Relaxed structures: Pna21 BiInO3(110) on C2/c NdB3O6(10-1)

1 cell of BiInO3(110) on 1 of NdB3O6(10-1), with [1-10] along [101]; the film is strained by −2.9% and −3.9% in the plane and +3.6% along its normal. The learned potential PET-MAD placed the film on the substrate, for up to three pairs of terminations. DFT then relaxed up to 6 Å on each side of the interface, with the rest of the substrate held and the rest of the film rigid, and the same atoms of each slab alone.

The interface (36 B, 20 Bi, 20 In, 12 Nd and 132 O atoms), relaxed in r2SCAN+rVV10:
220
Lattice="7.883 0 0 0 8.0825 0 0 0 56" pbc="T T F"
O 1.755 1.524 7.537
O 5.7 2.519 7.537
B 0.853 0.516 7.641
O 7.357 0.784 7.566
O 3.417 3.253 7.566
B 4.795 3.525 7.635
O 5.072 4.854 7.788
O 1.135 7.272 7.801
B 6.581 1.766 8.343
B 2.64 2.273 8.344
Nd 2.698 5.584 8.44
Nd 6.638 6.537 8.437
O 0.302 4.735 8.577
O 4.246 7.383 8.583
B 4.462 0.549 9.02
B 0.521 3.487 9.018
O 5.798 0.878 9.32
O 3.505 1.509 9.252
O 7.449 2.526 9.254
O 1.858 3.164 9.321
O 3.698 4.951 10.735
O 7.64 7.17 10.732
O 5.989 5.578 10.759
O 2.047 6.545 10.758
B 5.043 4.598 10.97
B 1.101 7.526 10.966
O 1.333 0.692 11.321
O 5.276 3.35 11.329
Nd 6.847 1.593 11.577
Nd 2.905 2.45 11.574
B 2.915 5.821 11.664
B 6.858 6.303 11.664
O 4.491 0.691 11.933
O 0.549 3.35 11.935
B 0.792 4.586 12.335
B 4.734 7.538 12.335
O 2.142 4.934 12.579
O 7.722 5.565 12.555
O 3.781 6.559 12.555
O 6.083 7.19 12.579
O 7.85 0.892 13.901
O 2.27 1.524 13.926
O 6.211 2.518 13.926
O 3.909 3.149 13.901
B 1.32 0.536 14.12
B 5.261 3.506 14.12
O 5.488 4.76 14.491
O 1.547 7.364 14.491
B 7.081 1.779 14.815
B 3.14 2.262 14.815
Nd 3.14 5.634 14.815
Nd 7.081 6.49 14.815
O 0.791 4.76 15.139
O 4.733 7.364 15.139
B 4.96 0.536 15.509
B 1.018 3.506 15.509
O 6.312 0.892 15.728
O 4.01 1.524 15.703
O 0.068 2.518 15.703
O 2.371 3.149 15.728
O 4.138 4.934 17.05
O 0.196 7.19 17.05
O 6.44 5.565 17.074
O 2.499 6.559 17.074
B 5.491 4.577 17.269
B 1.549 7.547 17.269
O 1.776 0.718 17.639
O 5.717 3.323 17.639
Nd 7.31 1.593 17.963
Nd 3.369 2.449 17.963
B 3.369 5.82 17.963
B 7.31 6.304 17.963
O 4.962 0.718 18.287
O 1.02 3.323 18.287
B 1.247 4.577 18.658
B 5.189 7.547 18.658
O 2.6 4.934 18.877
O 0.297 5.565 18.852
O 4.239 6.559 18.852
O 6.542 7.19 18.877
O 0.419 0.9 20.25
O 2.722 1.544 20.267
O 6.658 2.519 20.259
O 4.358 3.171 20.267
B 1.777 0.551 20.45
B 5.717 3.515 20.458
O 5.966 4.771 20.804
O 2.011 7.373 20.789
Nd 3.606 5.649 21.139
Nd 7.555 6.509 21.135
B 7.528 1.79 21.155
B 3.587 2.276 21.172
O 5.192 7.393 21.43
O 1.254 4.763 21.469
B 5.402 0.551 21.845
B 1.466 3.511 21.852
O 6.753 0.912 22.076
O 4.447 1.53 22.07
O 0.504 2.533 22.057
O 2.807 3.14 22.096
O 4.648 4.936 23.316
O 6.935 5.601 23.412
O 3.038 6.623 23.43
O 0.728 7.214 23.39
B 5.976 4.643 23.615
B 2.058 7.533 23.737
O 6.203 3.424 24.184
Nd 7.745 1.507 24.325
B 3.875 5.807 24.317
B 7.819 6.335 24.341
O 2.235 0.63 24.364
Nd 3.793 2.467 24.393
O 5.371 0.691 24.612
O 1.45 3.262 24.727
B 1.729 4.552 24.976
B 5.672 7.525 24.983
O 3.084 4.865 25.087
O 0.789 5.545 25.174
O 4.793 6.484 25.185
O 7.051 7.257 25.188
O 7.379 2.039 26.62
Bi 6.388 3.872 26.579
O 4.589 2.803 26.659
Bi 1.979 7.912 27.222
O 2.059 1.889 28.141
O 2.022 5.88 28.137
O 3.888 7.928 28.058
In 4.112 1.959 28.538
O 7.351 3.966 28.637
In 0.025 1.895 28.723
In 3.977 5.978 28.918
In 0.107 5.887 29.053
O 0.629 7.953 29.097
O 5.984 6.375 29.44
O 4.219 3.96 29.458
O 5.945 1.756 29.569
Bi 6.085 3.691 30.728
Bi 2.19 3.659 30.769
O 3.462 6.585 30.942
O 3.248 1.745 30.962
O 0.352 2.418 31.009
O 0.668 5.791 31.078
Bi 5.564 7.764 31.151
Bi 1.643 7.861 31.203
O 5.716 5.786 32.316
O 7.441 8.005 32.407
O 5.688 2.541 32.621
O 3.073 3.963 32.765
In 3.728 1.89 33.062
In 7.681 1.898 33.089
In 3.751 5.933 33.101
In 7.681 5.938 33.072
O 4.407 8.003 33.399
O 1.79 6.579 33.542
O 0.056 3.963 33.758
O 1.76 1.726 33.867
Bi 1.92 3.723 34.997
Bi 5.839 3.761 34.995
O 7.15 6.512 35.141
O 6.904 1.754 35.181
O 4.274 5.796 35.221
O 4.028 2.475 35.259
Bi 1.376 7.763 35.402
Bi 5.342 7.802 35.407
O 1.537 5.768 36.534
O 3.24 8.006 36.641
O 1.506 2.541 36.86
O 6.774 3.963 37.003
In 3.499 1.898 37.328
In 7.43 1.89 37.301
In 3.499 5.938 37.31
In 7.452 5.933 37.339
O 0.225 8.003 37.638
O 5.491 6.579 37.78
O 3.757 3.963 37.997
O 5.461 1.726 38.106
Bi 5.621 3.723 39.236
Bi 1.658 3.761 39.233
O 2.722 1.754 39.42
O 2.969 6.512 39.38
O 7.729 2.475 39.498
O 0.093 5.796 39.459
Bi 1.161 7.802 39.646
Bi 5.078 7.763 39.641
O 5.238 5.768 40.772
O 6.941 8.006 40.88
O 5.208 2.541 41.099
O 2.592 3.963 41.242
In 3.248 1.89 41.54
In 7.201 5.938 41.549
In 7.201 1.898 41.567
In 3.271 5.933 41.578
O 3.927 8.003 41.877
O 1.31 6.579 42.019
O 7.493 3.955 42.237
O 1.29 1.619 42.313
Bi 5.342 3.783 43.423
Bi 1.451 3.764 43.543
O 6.365 1.72 43.6
O 3.768 5.747 43.626
O 6.631 6.442 43.606
O 3.553 2.512 43.712
Bi 0.919 7.827 43.81
Bi 4.775 7.682 43.888
O 1.073 5.761 44.907
O 2.768 8.032 45.045
O 1.001 2.327 45.219
O 6.307 3.878 45.522
In 6.881 1.787 45.66
In 6.987 5.924 45.715
In 3.034 1.944 45.759
In 2.781 6.056 46.113
O 4.882 6.024 46.324
O 7.492 7.985 46.321
O 3.109 3.938 46.528
O 4.968 1.881 46.625
Bi 5.045 4.066 47.357
O 7.395 5.521 47.736
O 2.152 7.016 47.824
Bi 0.225 7.344 48.313

The strained slab of Pna21 BiInO3(110) alone (20 Bi, 20 In and 60 O atoms), relaxed in r2SCAN+rVV10:
100
Lattice="7.883 0 0 0 8.0825 0 0 0 35.84" pbc="T T F"
Bi 6.787 3.318 6.939
O 4.868 2.984 7.441
O 7.521 1.504 7.515
Bi 1.979 0.063 7.883
O 2.056 5.961 8.625
O 3.915 8.007 8.712
O 2.136 2.011 8.908
O 7.412 3.975 8.921
In 4.235 2.037 9.164
In 0.047 1.915 9.541
In 3.992 6.013 9.485
In 0.15 5.861 9.584
O 0.72 7.951 9.731
O 6.026 6.388 10.021
O 4.259 4.023 10.202
O 5.963 1.749 10.34
Bi 2.247 3.68 11.367
Bi 6.1 3.823 11.433
O 3.468 6.578 11.528
O 3.265 1.745 11.601
O 0.401 2.439 11.645
O 0.656 5.79 11.645
Bi 5.586 7.835 11.693
Bi 1.692 7.854 11.813
O 5.732 5.693 12.926
O 7.417 8.026 12.995
O 5.713 2.57 13.221
O 3.098 3.992 13.365
In 3.753 1.919 13.663
In 7.705 1.927 13.69
In 3.776 5.962 13.701
In 7.706 5.968 13.672
O 4.431 8.032 14
O 1.815 6.608 14.142
O 0.08 3.993 14.358
O 1.785 1.756 14.468
Bi 1.945 3.752 15.597
Bi 5.864 3.79 15.595
O 7.175 6.541 15.741
O 6.928 1.783 15.781
O 4.299 5.825 15.821
O 4.053 2.504 15.86
Bi 1.401 7.792 16.003
Bi 5.367 7.831 16.008
O 1.562 5.797 17.134
O 3.265 8.036 17.241
O 1.531 2.57 17.46
O 6.799 3.992 17.604
In 3.524 1.927 17.928
In 7.455 1.919 17.901
In 3.524 5.968 17.911
In 7.477 5.962 17.939
O 0.25 8.032 18.238
O 5.516 6.608 18.38
O 3.782 3.993 18.597
O 5.486 1.756 18.706
Bi 1.683 3.79 19.834
Bi 5.646 3.752 19.836
O 2.747 1.783 20.02
O 2.994 6.541 19.98
O 7.754 2.504 20.098
O 0.117 5.825 20.06
Bi 1.185 7.831 20.246
Bi 5.103 7.792 20.241
O 5.263 5.797 21.372
O 6.966 8.036 21.48
O 5.233 2.57 21.699
O 2.617 3.992 21.842
In 3.273 1.919 22.14
In 7.226 5.968 22.149
In 7.225 1.927 22.167
In 3.296 5.962 22.178
O 3.951 8.032 22.477
O 1.334 6.608 22.619
O 7.518 3.985 22.837
O 1.315 1.648 22.913
Bi 5.367 3.813 24.024
Bi 1.476 3.794 24.143
O 6.389 1.75 24.2
O 3.793 5.776 24.226
O 6.656 6.472 24.206
O 3.577 2.542 24.312
Bi 0.944 7.857 24.41
Bi 4.8 7.711 24.488
O 1.098 5.79 25.507
O 2.792 8.061 25.645
O 1.026 2.356 25.819
O 6.332 3.908 26.122
In 6.906 1.816 26.261
In 7.011 5.953 26.316
In 3.059 1.974 26.359
In 2.806 6.086 26.713
O 4.907 6.053 26.924
O 7.517 8.014 26.921
O 3.134 3.967 27.128
O 4.993 1.911 27.226
Bi 5.069 4.095 27.957
O 7.419 5.55 28.337
O 2.176 7.045 28.425
Bi 0.249 7.373 28.913

The interface (36 B, 20 Bi, 20 In, 12 Nd and 132 O atoms), relaxed in r2SCAN+rVV10:
220
Lattice="7.883 0 0 0 8.0825 0 0 0 53.76" pbc="T T F"
O 1.755 1.524 6.534
O 5.7 2.519 6.534
B 0.853 0.516 6.638
O 7.357 0.784 6.563
O 3.417 3.253 6.563
B 4.795 3.525 6.633
O 5.072 4.854 6.785
O 1.135 7.272 6.798
B 6.581 1.766 7.341
B 2.64 2.273 7.341
Nd 2.698 5.584 7.437
Nd 6.638 6.537 7.434
O 0.302 4.735 7.575
O 4.246 7.383 7.58
B 4.462 0.549 8.018
B 0.521 3.487 8.016
O 3.505 1.509 8.249
O 5.798 0.878 8.318
O 7.449 2.526 8.251
O 1.858 3.164 8.319
O 3.698 4.951 9.732
O 7.64 7.17 9.73
O 5.989 5.578 9.757
O 2.047 6.545 9.755
B 5.043 4.598 9.968
B 1.101 7.526 9.963
O 1.333 0.692 10.319
O 5.276 3.35 10.326
Nd 6.847 1.593 10.574
Nd 2.905 2.45 10.572
B 2.915 5.821 10.662
B 6.858 6.303 10.662
O 4.491 0.691 10.931
O 0.549 3.35 10.932
B 0.792 4.586 11.333
B 4.734 7.538 11.332
O 2.142 4.934 11.577
O 7.722 5.565 11.552
O 3.781 6.559 11.552
O 6.083 7.19 11.577
O 7.85 0.892 12.899
O 2.27 1.524 12.923
O 6.211 2.518 12.923
O 3.909 3.149 12.899
B 1.32 0.536 13.117
B 5.261 3.506 13.117
O 5.488 4.76 13.488
O 1.547 7.364 13.488
B 7.081 1.779 13.812
B 3.14 2.262 13.812
Nd 3.14 5.634 13.812
Nd 7.081 6.49 13.812
O 0.791 4.76 14.136
O 4.733 7.364 14.136
B 4.96 0.536 14.507
B 1.018 3.506 14.507
O 6.312 0.892 14.725
O 4.01 1.524 14.701
O 0.068 2.518 14.701
O 2.371 3.149 14.725
O 4.138 4.934 16.047
O 0.196 7.19 16.047
O 6.44 5.565 16.072
O 2.499 6.559 16.072
B 5.491 4.577 16.266
B 1.549 7.547 16.266
O 1.776 0.718 16.637
O 5.717 3.323 16.637
Nd 7.31 1.593 16.961
Nd 3.369 2.449 16.961
B 3.369 5.82 16.961
B 7.31 6.304 16.961
O 4.962 0.718 17.285
O 1.02 3.323 17.285
B 1.247 4.577 17.655
B 5.189 7.547 17.655
O 0.297 5.565 17.849
O 4.239 6.559 17.849
O 2.6 4.934 17.874
O 6.542 7.19 17.874
O 0.41 0.913 19.295
O 2.722 1.54 19.273
O 6.635 2.502 19.284
O 4.342 3.181 19.289
B 5.709 3.52 19.449
B 1.769 0.552 19.453
O 5.973 4.788 19.726
O 2.002 7.363 19.739
Nd 3.618 5.666 20.104
Nd 7.56 6.511 20.125
B 7.514 1.8 20.202
B 3.576 2.276 20.19
O 5.212 7.423 20.378
O 1.277 4.767 20.477
B 5.41 0.564 20.847
B 1.459 3.511 20.871
O 6.746 0.93 21.138
O 4.446 1.532 21.087
O 0.464 2.571 21.099
O 2.788 3.109 21.123
O 4.668 4.963 22.222
O 6.929 5.613 22.374
O 3.089 6.718 22.366
O 0.741 7.188 22.373
B 5.958 4.695 22.665
B 2.055 7.568 22.72
B 3.883 5.838 23.206
O 2.183 0.667 23.329
B 7.815 6.343 23.304
Nd 7.724 1.522 23.441
Nd 3.775 2.409 23.407
O 6.149 3.554 23.403
O 5.351 0.691 23.695
O 1.452 3.235 23.701
B 1.692 4.549 23.803
O 3.048 4.864 23.882
B 5.67 7.504 23.988
O 0.744 5.487 24.109
O 4.811 6.434 24.13
O 7.05 7.253 24.162
O 7.335 2.22 25.703
O 4.398 2.918 25.763
Bi 6.245 3.975 25.75
Bi 2.19 4.279 26.527
O 2.086 2.211 27.361
O 0.208 4.338 27.399
O 2.119 6.384 27.36
In 0.071 2.115 27.805
In 4.142 2.137 27.799
O 4.696 0.189 27.899
In 0.202 6.27 28.246
In 4.025 6.369 28.235
O 3.531 4.278 28.303
O 6.047 2.779 28.446
O 7.784 0.212 28.633
O 6.048 6.073 28.833
Bi 5.916 0.118 29.9
Bi 2.089 0.359 29.989
O 0.801 2.642 30.077
O 3.607 1.972 30.193
O 0.925 5.867 30.186
Bi 6.504 4.043 30.291
O 3.756 6.952 30.303
Bi 2.479 4.065 30.354
O 6.348 2.069 31.481
O 4.654 4.311 31.509
O 6.385 6.935 31.798
O 1.117 0.274 31.942
In 4.392 2.249 32.249
In 0.462 6.284 32.24
In 0.439 2.244 32.278
In 4.393 6.291 32.267
O 7.666 4.314 32.577
O 2.4 2.89 32.719
O 4.135 0.275 32.935
O 2.43 6.12 33.045
Bi 2.27 0.034 34.174
Bi 6.234 0.072 34.172
O 4.923 2.823 34.318
O 7.799 2.107 34.398
O 5.17 6.148 34.358
O 0.162 6.869 34.437
Bi 2.814 4.074 34.58
Bi 6.731 4.113 34.585
O 2.653 2.079 35.711
O 0.95 4.318 35.819
O 2.684 6.935 36.037
O 5.299 0.274 36.181
In 0.691 2.249 36.488
In 4.621 2.244 36.517
In 0.691 6.291 36.505
In 4.643 6.284 36.478
O 3.965 4.314 36.815
O 6.582 2.89 36.957
O 0.433 0.275 37.174
O 6.612 6.12 37.283
Bi 6.452 0.034 38.413
Bi 2.532 0.072 38.411
O 4.098 2.107 38.637
O 1.221 2.823 38.557
O 1.468 6.148 38.597
O 4.344 6.869 38.675
Bi 3.029 4.113 38.823
Bi 6.995 4.074 38.818
O 6.835 2.079 39.949
O 5.132 4.318 40.057
O 6.865 6.935 40.276
O 1.598 0.274 40.419
In 4.872 2.249 40.726
In 0.942 6.284 40.717
In 4.873 6.291 40.744
In 0.919 2.244 40.755
O 0.264 4.314 41.054
O 2.881 2.89 41.196
O 4.617 0.274 41.425
O 2.912 6.146 41.546
Bi 2.738 0.072 42.631
Bi 6.696 0.028 42.775
O 0.361 2.077 42.798
O 5.398 2.802 42.751
O 5.544 6.2 42.951
O 0.634 6.861 42.953
Bi 3.313 4.099 43.068
Bi 7.181 4.137 43.088
O 3.111 2.035 44.205
O 1.427 4.311 44.219
O 3.174 7.118 44.72
In 1.074 2.272 44.823
O 5.872 0.377 44.945
In 5.152 2.355 44.892
In 5.064 6.1 45.096
In 1.199 6.207 45.061
O 7.075 3.054 45.224
O 4.317 4.221 45.152
O 0.887 0.39 45.61
O 7.101 6.166 45.722
Bi 6.921 7.919 46.811
Bi 2.994 8.021 46.785
O 4.867 7.011 47.017
O 1.806 6.426 47.089

The strained slab of Pna21 BiInO3(110) alone (20 Bi, 20 In and 60 O atoms), relaxed in r2SCAN+rVV10:
100
Lattice="7.883 0 0 0 8.0825 0 0 0 35.84" pbc="T T F"
Bi 6.501 3.83 7.083
O 7.137 2.016 7.576
O 4.587 3.627 7.868
Bi 2.325 4.307 7.947
O 0.042 4.458 8.656
O 2.144 6.315 8.848
O 2.13 2.404 8.884
In 0.12 2.207 9.501
In 4.191 2.354 9.618
O 4.477 0.316 9.681
In 0.213 6.278 9.797
In 4.021 6.391 9.879
O 3.393 4.367 10.085
O 7.854 0.236 10.226
O 6.116 2.631 10.4
O 6.054 6.171 10.367
Bi 5.981 0.191 11.474
Bi 2.157 0.371 11.652
O 0.804 2.774 11.669
O 0.919 5.934 11.764
O 3.59 2.046 11.88
Bi 6.534 4.092 12.021
O 3.732 6.931 11.966
Bi 2.46 4.19 12.08
O 6.395 2.129 13.177
O 4.686 4.348 13.214
O 6.417 6.977 13.46
O 1.149 0.316 13.603
In 0.471 2.286 13.939
In 4.424 2.292 13.911
In 0.494 6.326 13.901
In 4.425 6.333 13.928
O 7.699 4.356 14.238
O 2.433 2.933 14.38
O 4.167 0.317 14.597
O 2.462 6.162 14.706
Bi 2.302 0.076 15.836
Bi 6.266 0.114 15.834
O 4.955 2.865 15.98
O 5.202 6.19 16.02
O 7.831 2.149 16.06
O 0.194 6.911 16.098
Bi 2.846 4.117 16.241
Bi 6.763 4.155 16.246
O 2.686 2.121 17.372
O 0.982 4.36 17.48
O 2.716 6.977 17.699
O 5.331 0.316 17.842
In 0.723 2.292 18.149
In 4.675 6.326 18.14
In 4.653 2.286 18.178
In 0.723 6.333 18.167
O 3.997 4.356 18.477
O 6.614 2.933 18.619
O 0.465 0.317 18.835
O 6.644 6.162 18.945
Bi 2.564 0.114 20.072
Bi 6.484 0.076 20.075
O 1.253 2.865 20.218
O 4.13 2.149 20.298
O 1.5 6.19 20.259
O 4.376 6.911 20.337
Bi 7.027 4.117 20.48
Bi 3.062 4.155 20.485
O 6.867 2.121 21.611
O 5.164 4.36 21.719
O 6.897 6.977 21.937
O 1.63 0.316 22.081
In 0.952 2.286 22.417
In 4.904 2.292 22.388
In 0.974 6.326 22.378
In 4.905 6.333 22.405
O 0.296 4.356 22.715
O 2.913 2.933 22.858
O 4.649 0.316 23.086
O 2.944 6.188 23.208
Bi 2.77 0.114 24.293
Bi 6.728 0.07 24.436
O 5.43 2.844 24.412
O 0.393 2.119 24.459
O 5.576 6.242 24.613
O 0.667 6.903 24.615
Bi 3.345 4.141 24.729
Bi 7.213 4.179 24.75
O 3.143 2.077 25.866
O 1.459 4.354 25.881
O 3.206 7.16 26.381
In 1.106 2.314 26.485
O 5.904 0.419 26.606
In 5.184 2.397 26.554
In 1.232 6.249 26.722
O 4.35 4.263 26.814
In 5.096 6.142 26.757
O 7.108 3.096 26.885
O 0.919 0.432 27.272
O 7.133 6.208 27.384
Bi 3.026 8.064 28.446
Bi 6.954 7.961 28.473
O 4.9 7.053 28.678
O 1.838 6.468 28.751

The interface (36 B, 20 Bi, 20 In, 12 Nd and 132 O atoms), relaxed in r2SCAN+rVV10:
220
Lattice="7.883 0 0 0 8.0825 0 0 0 56" pbc="T T F"
O 1.755 1.524 7.545
O 5.7 2.519 7.545
B 0.853 0.516 7.649
O 7.357 0.784 7.574
O 3.417 3.253 7.574
B 4.795 3.525 7.643
O 5.072 4.854 7.796
O 1.135 7.272 7.809
B 6.581 1.766 8.352
B 2.64 2.273 8.352
Nd 2.698 5.584 8.448
Nd 6.638 6.537 8.445
O 0.302 4.735 8.585
O 4.246 7.383 8.591
B 4.462 0.549 9.028
B 0.521 3.487 9.027
O 5.798 0.878 9.329
O 3.505 1.509 9.26
O 7.449 2.526 9.262
O 1.858 3.164 9.33
O 3.698 4.951 10.743
O 7.64 7.17 10.741
O 5.989 5.578 10.768
O 2.047 6.545 10.766
B 5.043 4.598 10.979
B 1.101 7.526 10.975
O 1.333 0.692 11.33
O 5.276 3.35 11.337
Nd 6.847 1.593 11.585
Nd 2.905 2.45 11.583
B 2.915 5.821 11.673
B 6.858 6.303 11.673
O 4.491 0.691 11.942
O 0.549 3.35 11.943
B 0.792 4.586 12.344
B 4.734 7.538 12.343
O 2.142 4.934 12.588
O 7.722 5.565 12.563
O 3.781 6.559 12.563
O 6.083 7.19 12.588
O 7.85 0.892 13.91
O 2.27 1.524 13.934
O 6.211 2.518 13.934
O 3.909 3.149 13.91
B 1.32 0.536 14.128
B 5.261 3.506 14.128
O 5.488 4.76 14.499
O 1.547 7.364 14.499
B 7.081 1.779 14.823
B 3.14 2.262 14.823
Nd 3.14 5.634 14.823
Nd 7.081 6.49 14.823
O 0.791 4.76 15.147
O 4.733 7.364 15.147
B 4.96 0.536 15.518
B 1.018 3.506 15.518
O 6.312 0.892 15.736
O 4.01 1.524 15.712
O 0.068 2.518 15.712
O 2.371 3.149 15.736
O 4.138 4.934 17.058
O 6.44 5.565 17.083
O 2.499 6.559 17.083
O 0.196 7.19 17.058
B 5.491 4.577 17.277
B 1.549 7.547 17.277
O 1.776 0.718 17.648
O 5.717 3.323 17.648
Nd 7.31 1.593 17.972
Nd 3.369 2.449 17.972
B 3.369 5.82 17.972
B 7.31 6.304 17.972
O 4.962 0.718 18.296
O 1.02 3.323 18.296
B 1.247 4.577 18.666
B 5.189 7.547 18.666
O 2.6 4.934 18.885
O 0.297 5.565 18.86
O 4.239 6.559 18.86
O 6.542 7.19 18.885
O 0.404 0.886 20.299
O 2.706 1.526 20.285
O 6.638 2.495 20.285
O 4.334 3.148 20.287
B 1.764 0.527 20.471
B 5.696 3.498 20.453
O 5.937 4.768 20.736
O 2.011 7.343 20.768
Nd 7.543 6.468 21.117
B 7.506 1.777 21.193
B 3.569 2.251 21.187
Nd 3.608 5.627 21.155
O 1.257 4.715 21.378
O 5.192 7.386 21.447
B 1.45 3.495 21.842
B 5.399 0.543 21.863
O 6.737 0.917 22.133
O 4.436 1.516 22.088
O 0.472 2.542 22.098
O 2.782 3.109 22.125
O 6.914 5.495 23.336
O 0.716 7.119 23.27
O 4.627 4.835 23.363
O 2.99 6.488 23.437
B 2.039 7.472 23.629
B 5.973 4.54 23.689
O 2.225 0.636 24.073
B 7.832 6.245 24.186
Nd 7.788 1.571 24.336
Nd 3.733 2.487 24.334
O 6.195 3.362 24.282
B 3.837 5.705 24.334
O 5.367 0.793 24.884
O 1.488 3.116 25.03
O 7.03 7.263 25.007
B 5.65 7.563 24.957
O 0.75 5.502 25.082
O 4.771 6.518 25.118
O 3.14 4.79 25.218
B 1.705 4.429 25.556
O 1.507 4.539 27.041
Bi 7.637 5.849 27.173
O 0.952 7.474 27.378
Bi 3.565 6.284 27.574
O 3.85 4.175 28.412
O 3.679 0.306 28.537
O 5.535 6.342 28.546
In 1.644 0.148 29.19
In 1.842 4.072 29.162
O 1.211 2.159 29.269
In 5.568 0.174 29.42
In 5.646 4.255 29.377
O 7.686 4.846 29.487
O 2.394 6.178 29.571
O 5.913 2.229 29.846
O 7.565 0.01 30.129
Bi 7.789 1.999 31.104
Bi 3.686 2.057 31.253
O 2.26 3.989 31.442
O 5.087 4.789 31.37
O 4.827 8.026 31.42
O 2.018 0.689 31.518
Bi 7.227 6.047 31.634
Bi 3.268 6.072 31.605
O 7.356 4.072 32.728
O 1.166 6.253 32.843
O 7.321 0.792 33.06
O 4.705 2.214 33.203
In 1.431 0.148 33.528
In 5.361 0.141 33.501
In 1.431 4.189 33.51
In 5.384 4.184 33.539
O 6.04 6.254 33.838
O 3.422 4.83 33.98
O 1.688 2.214 34.197
O 3.393 8.06 34.306
Bi 3.553 1.974 35.435
Bi 7.472 2.012 35.433
O 0.653 0.005 35.62
O 0.9 4.763 35.579
O 5.661 0.726 35.698
O 5.907 4.047 35.659
Bi 3.009 6.014 35.841
Bi 6.975 6.053 35.846
O 3.17 4.019 36.972
O 4.873 6.257 37.08
O 3.139 0.792 37.298
O 0.524 2.214 37.442
In 1.18 0.141 37.739
In 5.132 4.189 37.749
In 5.132 0.148 37.766
In 1.202 4.184 37.778
O 1.858 6.254 38.076
O 7.124 4.83 38.219
O 5.39 2.214 38.435
O 7.094 8.06 38.544
Bi 3.291 2.012 39.672
Bi 7.254 1.974 39.674
O 4.602 4.763 39.818
O 4.355 0.005 39.858
O 1.479 0.726 39.936
O 1.725 4.047 39.898
Bi 6.711 6.014 40.079
Bi 2.793 6.053 40.084
O 6.871 4.019 41.211
O 0.691 6.257 41.318
O 6.841 0.792 41.537
O 4.225 2.214 41.68
In 0.95 0.148 42.005
In 4.881 0.141 41.978
In 0.951 4.189 41.987
In 4.904 4.184 42.016
O 5.559 6.254 42.315
O 1.254 2.214 42.546
O 2.942 4.83 42.457
O 2.92 0.047 42.797
Bi 3.059 2.06 43.747
Bi 7.054 2.053 43.946
O 0.408 4.611 44.036
O 5.394 4.001 44.095
O 0.275 0.137 44.183
O 5.189 0.857 44.158
Bi 6.566 5.918 44.438
Bi 2.491 6.013 44.398
O 2.721 4.041 45.398
O 4.367 6.293 45.607
In 4.649 0.242 46.118
O 7.742 2.195 46.108
In 4.667 4.164 46.167
In 0.601 0.015 46.338
O 2.643 0.863 46.325
O 1.27 6.202 46.263
In 0.773 4.196 46.391
O 6.613 4.794 46.479
O 4.767 2.304 47.109
O 6.406 0.082 47.174
Bi 6.843 1.955 48.078
O 1.546 3.452 48.159
O 0.77 0.702 48.36
Bi 2.617 1.743 48.355

The strained slab of Pna21 BiInO3(110) alone (20 Bi, 20 In and 60 O atoms), relaxed in r2SCAN+rVV10:
100
Lattice="7.883 0 0 0 8.0825 0 0 0 34.56" pbc="T T F"
O 1.594 4.731 6.678
Bi 7.645 5.785 6.7
O 0.876 7.47 6.882
Bi 3.406 5.995 6.967
O 3.85 4.123 7.87
O 5.48 6.354 7.936
O 3.638 0.762 8.559
In 1.602 0.16 8.663
In 1.773 4.051 8.704
O 7.616 4.91 8.723
O 1.082 2.163 8.768
In 5.579 0.127 8.88
In 5.607 4.294 8.927
O 2.513 6.232 8.936
O 5.883 2.263 9.434
O 7.53 0.007 9.629
Bi 3.688 1.875 10.615
Bi 7.749 1.974 10.634
O 2.095 4.181 10.862
O 5.067 4.901 10.885
O 4.861 8.044 10.942
O 1.97 0.564 10.999
Bi 3.205 6.092 11.093
Bi 7.199 6.102 11.297
O 7.333 4.092 12.235
O 1.114 6.254 12.495
O 7.31 0.79 12.582
O 4.695 2.212 12.726
In 5.351 0.139 13.023
In 1.42 4.187 13.033
In 1.42 0.147 13.05
In 5.373 4.182 13.062
O 6.029 6.252 13.36
O 3.412 4.828 13.502
O 1.678 2.212 13.719
O 3.382 8.058 13.828
Bi 3.542 1.972 14.958
Bi 7.462 2.01 14.956
O 0.643 0.003 15.142
O 0.89 4.761 15.102
O 5.65 0.724 15.22
O 5.896 4.045 15.182
Bi 2.999 6.012 15.363
Bi 6.965 6.051 15.368
O 3.159 4.017 16.494
O 4.862 6.255 16.602
O 3.129 0.79 16.821
O 0.513 2.212 16.964
In 1.169 0.139 17.262
In 5.121 0.147 17.289
In 1.192 4.182 17.3
In 5.122 4.187 17.271
O 1.847 6.252 17.599
O 7.113 4.828 17.741
O 5.379 2.212 17.958
O 7.084 8.058 18.067
Bi 3.28 2.01 19.194
Bi 7.243 1.972 19.197
O 4.591 4.761 19.341
O 4.344 0.003 19.381
O 1.715 4.045 19.42
O 1.469 0.724 19.459
Bi 6.7 6.012 19.602
Bi 2.783 6.051 19.607
O 6.86 4.017 20.733
O 0.681 6.255 20.841
O 6.83 0.79 21.059
O 4.215 2.212 21.203
In 0.94 0.147 21.527
In 4.871 0.139 21.501
In 0.94 4.187 21.51
In 4.893 4.182 21.539
O 5.549 6.252 21.837
O 2.932 4.828 21.98
O 1.243 2.212 22.069
O 2.91 0.045 22.32
Bi 3.049 2.058 23.27
Bi 7.043 2.052 23.468
O 5.383 3.999 23.618
O 0.397 4.609 23.559
O 0.264 0.135 23.706
O 5.178 0.855 23.681
Bi 2.481 6.011 23.92
Bi 6.555 5.916 23.96
O 2.711 4.04 24.921
O 4.356 6.291 25.13
In 4.638 0.24 25.64
O 7.731 2.193 25.63
In 4.657 4.162 25.69
O 2.633 0.861 25.848
O 1.26 6.2 25.785
In 0.591 0.013 25.86
In 0.762 4.194 25.913
O 6.603 4.793 26.002
O 4.756 2.302 26.632
O 6.395 0.08 26.696
Bi 6.832 1.954 27.601
O 1.535 3.45 27.681
O 0.76 0.7 27.883
Bi 2.606 1.741 27.877
